Relaxed structures from a DFT study of these cases:
- Ag in place of one Al atom in the top plane of the Al/Ni-terminated NiAl(110) surface
- Ag in place of one Al atom 2.1 Å below the Al/Ni-terminated NiAl(110) surface
- Ag in place of one Al atom 4.2 Å below the Al/Ni-terminated NiAl(110) surface

They can include metastable forms, forms that only their symmetry keeps from distorting, and reference structures, such as a clean host or a free molecule. Many lattices were held, and may come from another functional. Learned potentials proposed many of the starting structures, and made any amorphous part.

A slab (36 Al and 36 Ni atoms), relaxed in rev-vdW-DF2 with the first 24 atoms held:
72
Lattice="8.6358 0 0 -2.8786 8.1419 0 0 0 23.7" pbc="T T F"
Ni 0 0 5.5
Al 6.237 0.678 5.5
Ni 3.838 1.357 5.5
Al 1.439 2.035 5.5
Ni -0.96 2.714 5.5
Al 5.277 3.392 5.5
Ni 2.879 4.071 5.5
Al 0.48 4.75 5.5
Ni -1.919 5.428 5.5
Al 4.318 6.106 5.5
Ni 1.919 6.785 5.5
Al -0.48 7.463 5.5
Al 4.318 0 7.535
Ni 1.919 0.678 7.535
Al -0.48 1.357 7.535
Ni 5.757 2.035 7.535
Al 3.358 2.714 7.535
Ni 0.959 3.392 7.535
Al -1.439 4.071 7.535
Ni 4.798 4.75 7.535
Al 2.399 5.428 7.535
Ni 0 6.106 7.535
Al -2.399 6.785 7.535
Ni 3.838 7.463 7.535
Ni 0 0 9.563
Al 6.237 0.679 9.567
Ni 3.838 1.357 9.563
Al 1.439 2.036 9.567
Ni -0.959 2.714 9.563
Al 5.277 3.393 9.567
Ni 2.879 4.071 9.563
Al 0.48 4.749 9.567
Ni -1.919 5.428 9.563
Al 4.318 6.106 9.567
Ni 1.919 6.785 9.563
Al -0.48 7.463 9.567
Al 4.318 -0.001 11.598
Ni 1.918 0.678 11.605
Al -0.48 1.356 11.598
Ni 5.757 2.035 11.605
Al 3.358 2.713 11.598
Ni 0.959 3.392 11.605
Al -1.44 4.07 11.598
Ni 4.797 4.749 11.605
Al 2.399 5.427 11.598
Ni 0 6.106 11.605
Al -2.399 6.784 11.598
Ni 3.838 7.463 11.605
Al 6.235 0.677 13.64
Ni 3.837 1.356 13.615
Al 1.438 2.034 13.64
Ni 7.675 2.713 13.615
Al 5.276 3.391 13.64
Ni 2.877 4.07 13.615
Al 0.478 4.748 13.64
Ni 6.715 5.427 13.615
Al 4.316 6.105 13.64
Ni 1.918 6.784 13.615
Al -0.481 7.462 13.64
Ni 5.756 8.141 13.615
Ni 1.917 0.677 15.566
Ni 5.755 2.034 15.566
Ni 0.957 3.391 15.566
Ni 4.795 4.748 15.566
Ni -0.002 6.105 15.566
Ni 3.836 7.462 15.566
Al 4.315 -0.001 15.757
Al 8.153 1.356 15.757
Al 3.355 2.713 15.757
Al 7.194 4.07 15.757
Al 2.396 5.427 15.757
Al 6.234 6.784 15.757

A slab (1 Ag, 35 Al and 36 Ni atoms), relaxed in rev-vdW-DF2 with the first 24 atoms held:
72
Lattice="8.6358 0 0 -2.8786 8.1419 0 0 0 23.7" pbc="T T F"
Ni 0 0 5.5
Al 6.237 0.678 5.5
Ni 3.838 1.357 5.5
Al 1.439 2.035 5.5
Ni -0.96 2.714 5.5
Al 5.277 3.392 5.5
Ni 2.879 4.071 5.5
Al 0.48 4.75 5.5
Ni -1.919 5.428 5.5
Al 4.318 6.106 5.5
Ni 1.919 6.785 5.5
Al -0.48 7.463 5.5
Al 4.318 0 7.535
Ni 1.919 0.678 7.535
Al -0.48 1.357 7.535
Ni 5.757 2.035 7.535
Al 3.358 2.714 7.535
Ni 0.959 3.392 7.535
Al -1.439 4.071 7.535
Ni 4.798 4.75 7.535
Al 2.399 5.428 7.535
Ni 0 6.106 7.535
Al -2.399 6.785 7.535
Ni 3.838 7.463 7.535
Al 6.238 0.674 9.569
Ni 3.839 1.357 9.566
Al 1.439 2.04 9.569
Ni 7.673 2.717 9.562
Al 5.275 3.396 9.57
Ni 2.879 4.074 9.567
Al 0.481 4.75 9.57
Ni -1.919 5.428 9.565
Al 4.317 6.107 9.57
Ni 1.919 6.782 9.566
Al -0.476 7.46 9.57
Ni -2.875 8.139 9.562
Ni 1.919 0.679 11.594
Al -0.48 1.357 11.587
Ni 5.758 2.035 11.594
Al 3.359 2.716 11.601
Ni 0.956 3.405 11.619
Al -1.439 4.073 11.598
Ni 4.792 4.762 11.621
Al 2.399 5.428 11.606
Ni 0.006 6.094 11.62
Al -2.399 6.783 11.599
Ni 3.842 7.451 11.62
Al 1.44 8.139 11.601
Ni 8.628 0.002 13.602
Al 6.233 0.693 13.62
Ni 3.838 1.357 13.626
Al 1.442 2.021 13.62
Ni -0.952 2.712 13.602
Al 5.287 3.384 13.621
Ni 2.883 4.053 13.607
Ni -1.92 5.428 13.611
Ni 1.914 6.802 13.607
Al -0.49 7.472 13.621
Al 0.492 4.758 13.698
Al 4.304 6.098 13.699
Ni 1.926 0.679 15.567
Ni 5.749 2.036 15.567
Ni 0.937 3.27 15.562
Ni 4.908 4.668 15.568
Ni -0.111 6.187 15.568
Ni 3.86 7.587 15.562
Al -0.481 1.358 15.767
Al 3.356 2.73 15.768
Al -1.403 4.061 15.755
Al 6.2 6.795 15.755
Al 1.44 8.126 15.768
Ag 2.399 5.429 15.939

A slab (1 Ag, 35 Al and 36 Ni atoms), relaxed in rev-vdW-DF2 with the first 24 atoms held:
72
Lattice="8.6358 0 0 -2.8786 8.1419 0 0 0 23.7" pbc="T T F"
Ni 0 0 5.5
Al 6.237 0.678 5.5
Ni 3.838 1.357 5.5
Al 1.439 2.035 5.5
Ni -0.96 2.714 5.5
Al 5.277 3.392 5.5
Ni 2.879 4.071 5.5
Al 0.48 4.75 5.5
Ni -1.919 5.428 5.5
Al 4.318 6.106 5.5
Ni 1.919 6.785 5.5
Al -0.48 7.463 5.5
Al 4.318 0 7.535
Ni 1.919 0.678 7.535
Al -0.48 1.357 7.535
Ni 5.757 2.035 7.535
Al 3.358 2.714 7.535
Ni 0.959 3.392 7.535
Al -1.439 4.071 7.535
Ni 4.798 4.75 7.535
Al 2.399 5.428 7.535
Ni 0 6.106 7.535
Al -2.399 6.785 7.535
Ni 3.838 7.463 7.535
Al 6.243 0.662 9.548
Al 4.313 6.123 9.548
Ni 0.015 0.008 9.555
Ni 3.838 1.36 9.574
Al 1.446 2.042 9.574
Ni -0.957 2.715 9.575
Al 5.278 3.393 9.565
Ni 2.877 4.07 9.575
Al 0.473 4.743 9.574
Ni -1.918 5.425 9.574
Ni 1.905 6.777 9.555
Al -0.48 7.463 9.568
Ni 5.786 1.949 11.518
Ni 4.77 4.836 11.518
Ni 1.934 0.689 11.607
Al -0.464 1.349 11.601
Al 3.392 2.73 11.64
Ni 0.96 3.392 11.616
Al 7.164 4.055 11.64
Al 2.384 5.437 11.6
Ni -0.014 6.096 11.607
Al -2.396 6.804 11.599
Ni 3.839 7.463 11.615
Al 1.437 8.123 11.599
Ni 8.632 0 13.634
Ni 3.8 1.257 13.641
Ni -0.859 2.661 13.643
Ag 5.278 3.392 13.627
Ni 2.781 4.125 13.642
Ni -1.878 5.527 13.642
Ni 1.926 6.785 13.634
Al 6.234 0.698 13.651
Al 1.462 2.029 13.657
Al 0.46 4.756 13.656
Al 4.324 6.088 13.652
Al -0.479 7.463 13.658
Ni 1.937 0.688 15.6
Ni 0.962 3.393 15.592
Ni -0.013 6.098 15.6
Ni 3.84 7.464 15.587
Ni 5.798 1.926 15.671
Al 3.394 2.731 15.728
Al 7.166 4.056 15.728
Ni 4.762 4.859 15.671
Al -0.454 1.347 15.802
Al 2.377 5.439 15.803
Al -2.393 6.812 15.802
Al 1.436 8.116 15.801

A slab (1 Ag, 35 Al and 36 Ni atoms), relaxed in rev-vdW-DF2 with the first 24 atoms held:
72
Lattice="8.6358 0 0 -2.8786 8.1419 0 0 0 23.7" pbc="T T F"
Ni 0 0 5.5
Al 6.237 0.678 5.5
Ni 3.838 1.357 5.5
Al 1.439 2.035 5.5
Ni -0.96 2.714 5.5
Al 5.277 3.392 5.5
Ni 2.879 4.071 5.5
Al 0.48 4.75 5.5
Ni -1.919 5.428 5.5
Al 4.318 6.106 5.5
Ni 1.919 6.785 5.5
Al -0.48 7.463 5.5
Al 4.318 0 7.535
Ni 1.919 0.678 7.535
Al -0.48 1.357 7.535
Ni 5.757 2.035 7.535
Al 3.358 2.714 7.535
Ni 0.959 3.392 7.535
Al -1.439 4.071 7.535
Ni 4.798 4.75 7.535
Al 2.399 5.428 7.535
Ni 0 6.106 7.535
Al -2.399 6.785 7.535
Ni 3.838 7.463 7.535
Ni 3.864 1.283 9.487
Ni 2.852 4.144 9.487
Ni 0.015 0.01 9.56
Al 6.249 0.673 9.57
Al 1.471 2.05 9.605
Ni -0.96 2.714 9.571
Al 5.246 3.378 9.605
Al 0.467 4.754 9.57
Ni 6.702 5.418 9.56
Al 4.32 6.12 9.57
Ni 1.919 6.785 9.582
Al -0.483 7.45 9.569
Al 4.309 0.028 11.617
Ni 1.87 0.574 11.627
Al -0.457 1.347 11.612
Ni 5.867 1.984 11.625
Ag 3.358 2.714 11.617
Ni 0.85 3.443 11.624
Al 7.173 4.08 11.612
Ni 4.847 4.854 11.627
Al 2.407 5.399 11.617
Ni 0.011 6.11 11.621
Al -2.399 6.785 11.613
Ni 3.826 7.459 11.621
Al 1.477 2.052 13.632
Ni -0.959 2.713 13.636
Al 5.24 3.375 13.632
Ni 1.919 6.784 13.631
Ni 0.016 0.009 13.652
Al 6.254 0.667 13.672
Ni 3.87 1.266 13.743
Ni 2.848 4.161 13.743
Al 0.463 4.759 13.671
Ni 6.701 5.417 13.652
Al 4.319 6.127 13.675
Al -0.481 7.442 13.675
Ni 1.917 0.684 15.589
Ni 5.758 2.04 15.587
Ni 0.959 3.387 15.586
Ni 4.8 4.742 15.589
Ni -0.013 6.098 15.61
Ni 3.851 7.471 15.61
Al -0.474 1.365 15.781
Al 3.359 2.713 15.782
Al 7.191 4.062 15.782
Al 2.392 5.447 15.809
Al -2.399 6.784 15.792
Al 1.446 8.122 15.81
